Relaxed structures from a DFT study of the aqueous cleavage of the Ga-As bond of Ga(OH)2(H2O)-AsH2 (a cluster model of GaAs) by OH⁻; 1 further explicit water, hydrolysis

They can include metastable forms and fragments. Learned potentials proposed many of the starting structures.

The reactants' complex (1 As, 1 Ga, 9 H and 5 O atoms, charge -1, singlet), relaxed in B3LYP-D4 in a continuum of water:
16
pbc="F F F"
O 1.457 0.048 -0.265
Ga -0.263 -0.651 -0.691
O 1.595 1.532 1.933
O -1.499 0.784 -0.654
As -0.235 -1.878 -2.815
O -1.113 2.258 1.605
O -0.766 -1.52 0.896
H 1.888 0.44 -1.039
H 1.578 0.966 1.105
H 1.734 0.907 2.66
H -1.435 1.323 -1.456
H 0.519 -3.067 -2.221
H -1.597 -2.524 -2.568
H -0.176 2.049 1.813
H -0.403 -2.417 0.926
H -1.283 1.748 0.772

The products' complex (1 As, 1 Ga, 9 H and 5 O atoms, charge -1, singlet), relaxed in B3LYP-D4 in a continuum of water:
16
pbc="F F F"
O 1.471 -0.383 -1.16
Ga 1.018 -1.133 0.504
O 0.959 0.281 1.717
O -0.539 -2.15 0.406
As -2.209 1.26 0.045
O 2.283 -2.365 1.091
O 0.93 2.251 -1.366
H 1.152 -0.926 -1.896
H 0.366 0.977 1.395
H 0.063 2.327 -0.932
H -1.304 -1.588 0.214
H -2.35 0.114 -0.95
H -2.471 0.368 1.251
H 3.174 -1.986 1.081
H 1.127 1.277 -1.316
H -3.67 1.677 -0.085

An intermediate (1 As, 1 Ga, 9 H and 5 O atoms, charge -1, singlet), relaxed in B3LYP-D4 in a continuum of water:
16
pbc="F F F"
O 1.233 1.593 -0.312
Ga 0.124 0.982 1.037
O -0.233 2.29 2.295
O 0.621 -0.552 1.912
As -2.055 0.429 -0.159
O 1.084 -2.355 0.008
O 1.441 -0.713 -1.901
H 1.385 0.846 -0.936
H -0.4 3.147 1.876
H 2.309 -0.916 -2.278
H 0.783 -1.27 1.224
H -3.201 -0.062 0.679
H -2.713 1.533 -0.936
H 0.297 -2.889 -0.17
H 1.297 -1.414 -1.139
H -1.972 -0.65 -1.201

An intermediate (1 As, 1 Ga, 9 H and 5 O atoms, charge -1, singlet), relaxed in B3LYP-D4 in a continuum of water:
16
pbc="F F F"
O 2.8 -0.465 0.723
Ga 1.252 0.183 -0.032
O 0.937 1.9 0.544
O 1.106 -0.076 -1.871
As -2.444 1.069 1.992
O -1.004 -1.771 -1.843
O -0.29 -0.863 0.595
H 3.087 -1.288 0.301
H 0.034 1.954 0.904
H 1.933 -0.395 -2.263
H -0.248 -1.171 -2.076
H -2.078 2.338 1.211
H -1.551 1.475 3.171
H -1.792 -1.349 -2.219
H -0.733 -1.284 -0.194
H -1.007 -0.257 1.057

A reactant or product on its own (3 H and 2 O atoms, charge -1, singlet), relaxed in B3LYP-D4 in a continuum of water:
5
pbc="F F F"
O 0.853 0.188 -0.915
O -0.944 0.324 0.877
H 0.117 0.216 -0.169
H 0.628 -0.577 -1.463
H -0.655 -0.15 1.67
